Relaxed structures: amorphous Co55B22Al18Sc5

A learned potential made each cell by melting and quenching, and DFT then relaxed it at 0 K.

A cell of the glass, with its volume free (18 Al, 22 B, 55 Co and 5 Sc atoms), relaxed in r2SCAN:
100
Lattice="10.1825 0 0 0 10.1825 0 0 0 10.1825" pbc="T T T"
B 0.967 5.916 0.092
Al 6.27 3.14 0.165
Al 2.035 3.722 0.283
B 8.256 9.593 0.451
Co 9.987 0.68 0.639
Al 4.305 5.199 0.594
B 9.47 5.695 0.571
Co 4.477 0.181 0.744
Co 7.986 7.174 0.683
Al 3.921 7.994 0.717
Al 9.023 3.261 1.137
B 5.895 7.021 1.134
Co 6.327 8.983 1.064
Co 7.623 1.309 1.266
Co 2.374 6.266 1.373
Al 3.926 2.407 1.464
Co 6.458 5.199 1.569
Sc 0.28 7.884 1.558
Co 0.523 4.791 1.766
Sc 2.295 0.072 2.222
Co 1.065 2.436 2.211
B 9.318 1.44 2.389
Co 8.312 9.455 2.502
Co 2.893 4.203 2.56
Al 5.668 0.782 2.67
Al 8.607 5.604 2.695
B 2.693 7.641 2.747
B 4.93 4.416 2.803
Co 4.475 6.4 2.75
Co 6.896 7.348 2.852
Al 6.937 3.311 2.968
Co 4.382 8.807 3.196
Co 7.804 1.241 3.73
Co 9.475 3.148 3.706
Co 0.053 0.542 3.941
Sc 1.112 5.845 3.948
Co 9.368 7.92 3.928
Co 4.751 2.796 4.01
Co 6.554 9.258 4.148
Co 1.482 8.598 4.169
Co 6.135 5.321 4.294
B 5.522 7.378 4.331
Al 2.25 2.663 4.463
B 8.476 9.721 4.647
Co 3.581 4.77 4.733
Al 3.479 7.228 4.881
Co 8.682 5.195 5.031
Al 3.369 10.069 5.001
Al 6.021 1.094 5.338
B 0.293 2.229 5.38
Co 7.197 3.247 5.469
Sc 7.56 7.461 5.601
B 9.117 3.236 5.77
Co 8.747 1.15 5.877
Co 0.655 4.213 5.853
Co 1.323 0.676 6.014
Co 5.019 8.645 6.09
Co 9.771 9.146 6.131
B 6.933 5.124 6.212
Co 3.916 1.711 6.305
Al 4.965 3.776 6.353
Co 10.033 6.659 6.42
Co 1.933 8.252 6.44
Al 2.399 5.712 6.574
Co 5.269 6.152 6.627
Co 7.099 9.655 6.947
B 5.019 0.252 7.105
B 8.039 2.545 7.18
Co 8.805 4.515 7.356
Co 10.045 2.427 7.485
Co 6.181 1.94 7.595
Sc 2.194 2.91 7.64
Co 3.024 9.898 7.601
B 0.644 5.001 7.677
B 5.991 7.764 7.654
B 8.887 8.124 7.684
Co 7.589 6.467 7.8
B 0.464 8.228 7.793
Co 6.398 4.344 8.109
Al 3.717 7.441 8.052
B 4.369 5.264 8.234
Co 0.855 0.219 8.307
Co 8.731 0.496 8.253
Co 5.075 9.204 8.718
Al 4.225 1.316 8.89
Co 2.353 5.498 8.893
Co 9.84 6.51 8.856
Co 7.391 8.52 9.017
Co 8.276 2.636 9.142
Co 4.156 3.559 9.149
Co 5.755 6.589 9.332
Co 0.019 4.169 9.359
Co 1.786 7.972 9.365
Al 6.653 0.588 9.505
B 0.392 2.124 9.457
Co 9.667 8.83 9.456
B 3.02 9.671 9.682
Co 7.883 5.061 9.759
Co 2.191 1.332 10.105
B 1.269 9.688 10.181

A cell of the glass, with its volume free (18 Al, 22 B, 55 Co and 5 Sc atoms), relaxed in r2SCAN:
100
Lattice="10.1794 0 0 0 10.1794 0 0 0 10.1794" pbc="T T T"
Al 6.547 10.034 0.082
Al 8.73 1.326 0.329
Sc 6.054 4.961 0.541
Co 6.953 7.573 0.469
Co 8.251 3.58 0.642
Co 9.637 7.915 0.625
Co 0.562 2.687 0.728
Co 1.353 5.299 0.69
B 5.107 2.698 0.788
Co 3.296 3.615 0.916
Al 4.328 0.624 1.295
Co 8.207 9.701 1.742
Sc 0.726 10.148 1.735
Co 6.532 1.677 1.823
B 10.132 6.279 1.902
Sc 3.668 6.1 2.043
B 1.548 3.748 2.066
Co 8.115 6.062 2.107
Co 1.54 7.65 2.159
Co 9.78 4.285 2.325
B 6.17 6.876 2.309
B 7.585 7.963 2.339
Co 5.687 8.892 2.295
Co 2.502 1.875 2.585
B 0.456 2.474 2.759
Co 4.803 3.253 2.835
Al 7.449 3.903 2.886
Co 3.294 9.226 2.934
B 2.968 3.88 3.026
Al 8.606 1.566 3.062
Co 1.537 5.495 3.139
Co 9.447 7.969 3.138
Co 5.744 5.33 3.642
B 5.032 7.329 3.575
Al 4.853 0.841 3.686
Al 7.23 9.692 3.942
B 9.509 9.805 3.933
B 2.411 0.611 4.077
B 0.927 7.178 4.173
Co 1.236 9.096 4.249
Co 0.489 1.228 4.252
Co 1.451 3.405 4.328
Al 9.236 5.788 4.288
Co 7.134 7.226 4.277
Co 3.016 7.246 4.377
Co 6.533 2.555 4.539
Co 9.159 3.268 4.705
Co 3.497 4.87 4.663
Co 5.006 8.827 4.786
Co 3.804 2.338 5.198
B 5.123 3.916 5.153
Co 1.149 5.644 5.426
Co 8.634 0.563 5.614
B 1.904 1.706 5.597
Al 7.156 4.814 5.641
Co 9.36 8.207 5.571
Co 5.874 0.673 5.818
Co 3.09 10.114 5.775
Al 5.342 6.795 5.956
B 3.539 8.201 6.092
Co 7.039 8.795 6.146
B 2.938 6.17 6.235
Co 1.584 7.821 6.329
Al 2.287 3.842 6.524
Co 0.208 2.246 6.632
Al 7.859 2.555 6.642
Al 0.682 10.066 6.587
Co 9.505 4.5 6.768
B 10.054 6.455 6.79
Co 5.553 2.842 6.943
B 4.362 1.07 6.988
Co 4.387 4.894 7.099
Co 8 6.676 7.095
B 8.611 9.371 7.237
Co 4.809 9.177 7.334
Co 2.561 1.672 7.526
B 9.033 0.922 7.733
Co 6.976 0.66 7.882
Co 1.475 5.772 7.857
Co 3.381 7.269 7.878
Co 10.076 7.973 8.064
Co 7.007 4.454 8.212
Co 6.729 8.429 8.366
Co 2.284 9.464 8.388
Co 5.41 6.488 8.514
Co 8.985 2.851 8.712
Al 1.217 3.49 8.793
Co 0.508 0.986 8.917
Al 4.257 3.13 8.885
Co 4.616 0.773 8.987
B 7.253 6.401 9.01
B 8.403 7.634 9.17
Co 8.739 9.595 9.218
Al 3.305 5.431 9.432
Co 6.554 2.393 9.518
Sc 9.415 5.479 9.462
B 0.507 9.282 9.528
Al 1.636 7.433 9.762
Al 2.496 1.46 10
Sc 4.318 8.398 10.046

A cell of the glass, with its volume free (18 Al, 22 B, 55 Co and 5 Sc atoms), relaxed in r2SCAN:
100
Lattice="10.1828 0 0 0 10.1828 0 0 0 10.1828" pbc="T T T"
Co 9.148 3.277 0.061
Co 5.585 9.606 0.13
Co 9.697 0.978 0.239
Sc 6.435 4.805 0.369
Co 4.431 7.214 0.427
Co 7.82 9.614 0.811
B 0.746 2.765 0.881
B 0.993 9.319 0.91
Al 2.213 5.895 0.979
Co 3.113 9.313 0.954
B 4.519 3.129 1.222
B 8.608 7.85 1.326
Co 1.634 1.129 1.618
Co 4.418 1.165 1.632
B 8.463 4.065 1.664
Co 0.358 7.401 1.709
Sc 7.007 1.875 1.782
Co 0.203 4.691 1.816
Co 2.473 3.474 1.948
B 4.836 8.945 1.85
Co 8.327 6.048 2.092
Co 4.208 5.217 2.168
Al 6.297 7.294 2.151
Co 9.46 2.418 2.386
Al 9.592 10.085 2.365
Al 3.386 7.47 2.64
Co 1.598 9.193 2.836
Co 6.281 9.713 2.934
B 3.134 1.78 3.036
Co 4.888 3.227 3.261
Co 7.524 4.192 3.334
B 9.914 6.281 3.276
B 5.81 5.132 3.419
Co 1.778 5.853 3.401
Co 3.751 9.847 3.436
Co 8.711 8.131 3.459
B 5.101 1.223 3.581
B 0.761 7.63 3.72
Sc 0.883 1.566 4.197
Al 10.178 4.255 4.169
Co 8.444 0.25 4.367
Al 2.756 3.794 4.354
Co 4.251 5.843 4.469
Al 5.006 8.178 4.619
Al 7.607 6.367 4.662
B 7.12 8.978 4.654
Al 7.712 2.359 4.785
Co 2.541 7.918 4.78
Co 0.466 9.225 4.9
Co 3.538 1.493 4.973
B 5.408 2.373 5.026
B 2.35 9.892 4.975
Co 5.899 0.407 5.256
Co 6.21 4.379 5.323
Co 10.053 6.683 5.275
Co 8.593 4.36 5.836
B 9.672 0.349 5.926
Al 2.056 5.902 5.931
B 5.704 6.319 6.136
Co 1.1 3.532 6.246
Al 8.81 8.466 6.172
Co 3.841 9.627 6.333
Co 6.475 8.217 6.375
B 2.704 2.432 6.463
Al 4.229 4.639 6.478
Co 1.457 0.713 6.554
Co 9.392 2.154 6.592
B 0.004 5.267 6.609
Co 4.032 7.224 6.685
Co 7.744 0.381 6.752
Co 4.804 2.349 6.899
Al 1.665 8.467 7.064
Sc 7.929 6.22 7.647
Sc 7.08 3.136 7.685
B 1.268 4.762 7.808
Al 5.599 0.248 7.91
Co 3.214 1.15 8.048
Co 2.859 3.629 8.017
Al 9.777 0.098 8.118
Co 9.57 4.116 8.11
Co 0.518 6.562 8.07
Co 5.473 5.525 8.167
Co 0.924 2.207 8.541
B 4.861 3.681 8.485
B 9.065 2.143 8.625
Al 3.045 6.197 8.579
Al 5.55 7.8 8.56
Co 7.665 9.02 8.557
Co 3.555 8.953 8.704
Co 1.626 0.057 9.407
Co 7.528 1.108 9.355
Co 5.219 2.115 9.649
B 3.881 0.5 9.83
Co 1.271 4.301 9.766
Co 1.707 7.814 9.765
Co 9.63 8.556 9.843
Co 2.803 2.287 10.101
Co 3.905 4.432 10.08
Al 9.447 5.933 10.093
Co 7.283 7.289 10.129

A cell of the glass, with its volume free (18 Al, 22 B, 55 Co and 5 Sc atoms), relaxed in r2SCAN:
100
Lattice="10.1981 0 0 0 10.1981 0 0 0 10.1981" pbc="T T T"
Sc 7.609 7.149 0.15
Co 2.044 6.306 0.187
Co 4.553 5.888 0.375
B 10.073 5.975 0.378
Al 2.021 1.409 0.459
Al 9.6 1.857 0.542
B 8.806 9.426 0.659
B 4.671 3.899 0.947
Al 4.617 8.212 1.006
Co 6.579 9.565 1.249
B 3.16 4.975 1.414
Co 0.4 9.863 1.477
Sc 0.856 4.122 1.688
Co 5.691 2.062 1.773
Co 3.263 2.779 1.901
Sc 7.857 3.512 1.923
Al 0.747 7.348 1.864
Co 8.935 5.763 1.956
Al 6.141 5.865 2.12
Co 3.989 0.505 2.201
Co 3.158 6.885 2.297
Al 8.195 0.71 2.399
Co 8.669 8.457 2.427
B 6.744 8.012 2.483
Co 1.263 1.413 2.705
Co 4.399 4.576 2.897
Al 2.5 9.19 3.036
B 5.854 0.443 3.126
Co 5.076 8.685 3.277
B 9.502 6.956 3.457
Co 7.556 6.639 3.825
Co 4.559 2.288 3.911
Co 9.632 2.268 3.852
Al 0.005 9.832 3.86
B 2.768 1.236 4.082
Co 1.955 3.239 4.093
Al 2.468 5.673 4.099
Co 1.04 7.687 4.145
Co 7.089 1.653 4.254
Al 6.427 4.014 4.277
Al 7.187 9.268 4.349
Sc 9.825 4.882 4.608
Al 5.2 6.451 4.557
B 1.133 1.52 4.94
Co 3.364 7.846 4.868
Co 9.066 8.074 5.09
Co 4.129 4.18 5.22
Sc 4.666 0.131 5.357
Co 1.98 9.879 5.416
B 7.631 5.317 5.612
Co 9.162 0.685 5.669
Co 8.101 3.383 6.034
Co 2.937 2.089 6.074
Co 5.611 2.518 6.129
Co 2.019 4.487 6.088
Co 7.153 7.118 6.109
B 0.229 9.027 6.113
B 7.274 1.331 6.261
Co 0.299 2.857 6.268
Al 1.303 6.888 6.28
Co 5.942 4.843 6.638
Co 3.888 6.226 6.636
Co 5.208 8.253 6.663
B 3.118 8.421 6.713
Co 7.572 9.431 6.748
Al 1.079 0.893 7.254
Co 0.008 4.949 7.537
Co 9.295 7.643 7.508
B 4.469 1.757 7.576
Co 4.033 3.8 7.617
B 9.575 9.678 7.619
Co 6.105 0.735 7.805
B 1.951 3.52 7.805
Co 7.894 5.446 7.757
Co 1.381 8.73 7.786
Co 8.705 1.435 7.907
B 8.909 3.444 7.944
Co 3.571 10.004 7.874
B 7.328 7.738 7.985
Co 6.872 3.029 8.117
Co 2.249 5.541 8.117
Co 5.764 6.54 8.301
B 0.904 6.9 8.497
Co 2.791 1.871 8.575
B 4.084 5.539 8.714
Co 3.586 7.623 8.756
Co 0.494 2.829 8.904
B 9.439 6.207 8.929
Al 5.739 8.931 8.984
Co 8.112 9.411 9.051
Co 0.237 0.18 9.331
B 0.851 4.811 9.458
Co 4.93 2.529 9.672
Al 6.334 4.618 9.675
Co 8.985 4.416 9.803
Co 2.853 3.987 9.858
Co 10.122 7.978 9.886
Al 7.016 1.256 9.97
Co 4.35 0.298 10.112
Al 2.183 8.987 10.185
